Orthorhombic Sr2OF2 from first principles

This crystal was modelled from Ba2OCl2 (Cmmm; itself a randomly generated crystal) by replacing Ba by Sr, then replacing Cl by F.

Method
r2SCAN: meta-GGA DFT (VASP), gave the structure
HSE06@PBE: hybrid DFT (GPAW), at the r2SCAN geometry
PBEsol: plane-wave DFT (VASP), relaxed for itself
SevenNet-0+D3(BJ): machine-learned potential, relaxed for itself

Computing times, on virtual CPUs of a shared server
Method | k-points | One run
r2SCAN (VASP) | 7×7×9 | not given
PBEsol (VASP) | 7×7×9 | not given
LAK (VASP) | 7×7×9 | not given
HSE06@PBE (GPAW) | 4×4×5 | 4.7 min on 2 CPUs
SevenNet-0+D3(BJ) | n/a | under 1 s on 1 CPU
One run is the wall time to compute the 5-atom cell from scratch, at fixed geometry with those k-points, plus any analysis of its bands, orbitals and charges, which differs between methods.

The cell's proportions changed by 29% as it relaxed. A machine-learned potential finds that this structure, once disturbed, distorts and gains at least 81 meV per atom.

Structure
The crystal is orthorhombic (Cmmm). Its primitive cell in fractional coordinates:
a, b, c = 7.019, 7.019, 3.217 Å; α, β, γ = 90°, 90°, 147.66°
O 0.5 0.5 0
F 0.1816 0.8184 0
F 0.8184 0.1816 0
Sr 0.6282 0.3718 0.5
Sr 0.3718 0.6282 0.5

Sr has 6 F at 2.63 to 3.03 and 2 O at 2.36 Å.

Stability
At 0 K, PBEsol finds it unstable, with imaginary vibration at the zone centre (down to 65i cm⁻¹).

Properties
Property | r2SCAN | HSE06@PBE | PBEsol | SevenNet-0+D3(BJ)
Band gap (eV) | 3.28 | 4.48 | 2.79 | n/a
Formation energy (eV/atom) | −3.483 | n/a | −3.240 | −3.289
Volume per atom (Å³) | 16.96 | n/a | 16.75 | 17.18
Harmonic-mean electron mass (m_e) | 0.558 | n/a | 0.536 | n/a
Highest TO phonon at Γ (cm⁻¹) | n/a | n/a | 511 | 486

In r2SCAN the gap is indirect; the valence edge is mainly O p; the conduction edge is mainly Sr d.